Relaxed structures from a DFT study of Zr(NMe2)4 adsorbed on bare Ge(100), with buckled dimers (p(2×2))

They can include metastable forms and reference structures, such as a clean host or a free molecule. Learned potentials proposed many of the starting structures, and made any amorphous part.

A slab (C8Ge56H40N4Zr), relaxed in r2SCAN+rVV10 with the first 32 atoms held:
109
Lattice="11.3135 0 0 0 11.3135 0 0 0 34" pbc="T T F"
H 3.683 0.842 5.007
H 9.322 0.855 5
H 4.815 1.974 5.007
H 10.459 1.992 5
H 0.855 3.665 5
H 6.498 3.683 5.007
H 1.992 4.802 5
H 7.63 4.815 5.007
H 3.665 6.511 5
H 9.34 6.498 5.007
H 4.802 7.649 5
H 10.472 7.63 5.007
H 0.842 9.34 5.007
H 6.511 9.322 5
H 1.974 10.472 5.007
H 7.649 10.459 5
Ge 2.828 0 5.938
Ge 8.485 0 5.938
Ge 0 2.828 5.938
Ge 5.657 2.828 5.938
Ge 2.828 5.657 5.938
Ge 8.485 5.657 5.938
Ge 0 8.485 5.938
Ge 5.657 8.485 5.938
Ge 1.414 1.414 7.353
Ge 7.071 1.414 7.353
Ge 4.243 4.243 7.353
Ge 9.899 4.243 7.353
Ge 1.414 7.071 7.353
Ge 7.071 7.071 7.353
Ge 4.243 9.899 7.353
Ge 9.899 9.899 7.353
Ge 11.306 0.001 8.761
Ge 8.521 2.78 8.758
Ge 2.798 2.87 8.764
Ge 0.028 5.646 8.755
Ge 5.629 5.668 8.755
Ge 2.859 8.443 8.765
Ge 8.45 8.534 8.758
Ge 5.664 11.312 8.761
Ge 4.235 1.442 10.103
Ge 7.064 4.212 10.058
Ge 9.906 7.101 10.058
Ge 1.421 9.871 10.103
Ge 9.923 1.385 10.255
Ge 1.42 4.268 10.268
Ge 4.237 7.045 10.268
Ge 7.046 9.928 10.256
Ge 8.485 5.656 11.348
Ge 2.828 0 11.464
Ge 5.64 2.854 11.502
Ge 0.017 8.458 11.503
Ge 8.485 0 11.732
Ge 0.01 2.827 11.687
Ge 5.646 8.486 11.687
Ge 2.828 5.656 11.782
Ge 9.748 4.276 12.891
Ge 7.223 7.037 12.891
Ge 1.552 1.435 13.049
Ge 4.104 9.878 13.049
Ge 7.109 1.581 13.079
Ge 4.252 4.096 13.117
Ge 1.404 7.216 13.118
Ge 9.861 9.732 13.079
Ge 4.969 0.704 13.862
Ge 0.688 10.61 13.862
Ge 6.322 5.097 14.084
Ge 10.646 6.216 14.085
Ge 8.119 3.353 14.509
Ge 8.851 7.96 14.51
Ge 3.258 2.358 14.66
Ge 2.398 8.955 14.66
H 11.021 3.552 15.484
H 5.952 7.76 15.487
H 1.224 4.449 15.685
H 4.434 6.865 15.685
N 10.776 5.596 15.988
N 6.194 5.715 15.987
C 0.203 4.326 16.072
C 5.455 6.986 16.073
H 4.416 4.627 16.405
H 1.239 6.686 16.406
Zr 8.484 5.65 16.579
H 5.921 3.728 16.678
H 11.045 7.582 16.683
C 5.447 4.707 16.768
C 0.207 6.604 16.77
H 9.54 2.704 17.023
H 7.436 8.598 17.026
H 0.272 3.993 17.113
H 5.386 7.317 17.114
H 5.419 4.992 17.824
H 0.237 6.315 17.825
H 8.162 2.098 17.936
C 8.969 2.846 17.936
C 8.003 8.453 17.941
H 8.81 9.2 17.945
N 8.424 4.192 18.023
N 8.547 7.107 18.026
H 9.618 2.636 18.798
H 7.35 8.662 18.801
H 6.865 3.581 19.298
C 7.679 4.319 19.265
C 9.288 6.977 19.269
H 10.102 7.715 19.306
H 7.243 5.312 19.365
H 9.725 5.984 19.368
H 8.32 4.131 20.138
H 8.646 7.163 20.142

A slab (C8Ge56H40N4Zr), relaxed in r2SCAN+rVV10 with the first 32 atoms held:
109
Lattice="11.3135 0 0 0 11.3135 0 0 0 34" pbc="T T F"
H 3.683 0.842 5.007
H 9.322 0.855 5
H 4.815 1.974 5.007
H 10.459 1.992 5
H 0.855 3.665 5
H 6.498 3.683 5.007
H 1.992 4.802 5
H 7.63 4.815 5.007
H 3.665 6.511 5
H 9.34 6.498 5.007
H 4.802 7.649 5
H 10.472 7.63 5.007
H 0.842 9.34 5.007
H 6.511 9.322 5
H 1.974 10.472 5.007
H 7.649 10.459 5
Ge 2.828 0 5.938
Ge 8.485 0 5.938
Ge 0 2.828 5.938
Ge 5.657 2.828 5.938
Ge 2.828 5.657 5.938
Ge 8.485 5.657 5.938
Ge 0 8.485 5.938
Ge 5.657 8.485 5.938
Ge 1.414 1.414 7.353
Ge 7.071 1.414 7.353
Ge 4.243 4.243 7.353
Ge 9.899 4.243 7.353
Ge 1.414 7.071 7.353
Ge 7.071 7.071 7.353
Ge 4.243 9.899 7.353
Ge 9.899 9.899 7.353
Ge 11.301 0.017 8.759
Ge 8.516 2.8 8.756
Ge 2.787 2.874 8.764
Ge 0.021 5.639 8.76
Ge 5.637 5.67 8.765
Ge 2.869 8.446 8.758
Ge 8.454 8.514 8.757
Ge 5.661 11.301 8.759
Ge 4.22 1.428 10.085
Ge 7.082 4.231 10.086
Ge 9.88 7.068 10.078
Ge 1.426 9.876 10.076
Ge 9.929 1.429 10.249
Ge 7.05 9.906 10.246
Ge 1.413 4.269 10.28
Ge 4.236 7.044 10.275
Ge 0.052 8.421 11.435
Ge 5.641 2.83 11.458
Ge 8.53 5.605 11.456
Ge 2.82 11.301 11.469
Ge 8.458 0.038 11.666
Ge 11.288 2.876 11.732
Ge 5.641 8.49 11.712
Ge 2.808 5.685 11.784
Ge 9.975 9.85 12.913
Ge 1.565 1.488 13.037
Ge 4.254 4.083 13.037
Ge 7.155 6.969 12.972
Ge 7.112 1.597 13.051
Ge 9.835 4.349 13.086
Ge 1.298 7.156 13.123
Ge 4.089 9.877 13.079
Ge 4.971 0.716 13.836
Ge 0.769 10.649 13.826
Ge 6.331 4.94 14.118
Ge 9.204 7.807 14.07
Ge 3.275 2.393 14.625
Ge 8.18 3.249 14.612
Ge 10.924 6.019 14.618
Ge 2.349 8.904 14.629
H 7.778 10.266 14.911
H 4.88 7.373 15.189
H 6.559 9.021 15.173
H 3.812 5.981 15.379
C 7.44 9.496 15.616
C 4.652 6.521 15.833
N 8.511 8.512 15.857
N 5.823 5.639 15.957
H 9.852 10.131 16.078
H 4.62 3.991 16.549
H 7.156 9.988 16.549
Zr 7.759 6.521 16.64
H 10.502 8.564 16.575
C 9.605 9.185 16.575
H 4.333 6.885 16.812
H 6.335 3.83 16.928
C 5.506 4.54 16.889
H 5.607 8.658 17.323
H 8.32 3.371 17.587
H 10.07 3.535 17.595
H 9.304 9.405 17.606
N 9.021 5.35 17.666
H 11.069 5.872 17.743
H 5.314 4.942 17.89
C 9.14 3.95 18.006
H 9.952 7.196 18.084
C 10.116 6.123 18.224
N 6.917 7.324 18.329
C 5.912 8.376 18.33
H 6.282 9.28 18.836
H 5.009 8.053 18.866
H 9.159 3.819 19.097
H 10.197 5.956 19.306
H 7.9 6.112 19.74
C 7.191 6.935 19.703
H 6.267 6.619 20.207
H 7.597 7.778 20.281

The free adsorbate (C8H24N4Zr), relaxed in r2SCAN+rVV10:
37
C8H24N4Zr
Zr 0.002 0 0.001
C 2.874 0.806 -1.166
N 1.69 -0.019 -1.175
C 1.68 -0.955 -2.28
H 3.79 0.203 -1.076
H 2.969 1.397 -2.091
H 2.846 1.504 -0.327
H 1.737 -0.446 -3.255
H 0.758 -1.55 -2.278
H 2.523 -1.661 -2.23
C -0.784 2.877 1.16
N 0.029 1.685 1.183
C 0.949 1.669 2.3
H -0.17 3.786 1.073
H -1.473 2.854 0.314
H -1.383 2.982 2.078
H 1.536 0.742 2.307
H 0.428 1.732 3.268
H 1.662 2.506 2.257
C -1.679 0.961 -2.285
N -1.687 0.03 -1.176
C -2.874 -0.791 -1.159
H -2.518 1.67 -2.233
H -1.743 0.447 -3.257
H -0.754 1.551 -2.29
H -2.845 -1.487 -0.318
H -3.787 -0.184 -1.066
H -2.975 -1.385 -2.081
C 0.801 -2.878 1.161
N -0.024 -1.694 1.17
C -0.967 -1.688 2.269
H 1.505 -2.847 0.327
H 1.385 -2.978 2.089
H 0.198 -3.793 1.062
H -1.561 -0.766 2.266
H -1.672 -2.531 2.21
H -0.464 -1.749 3.247
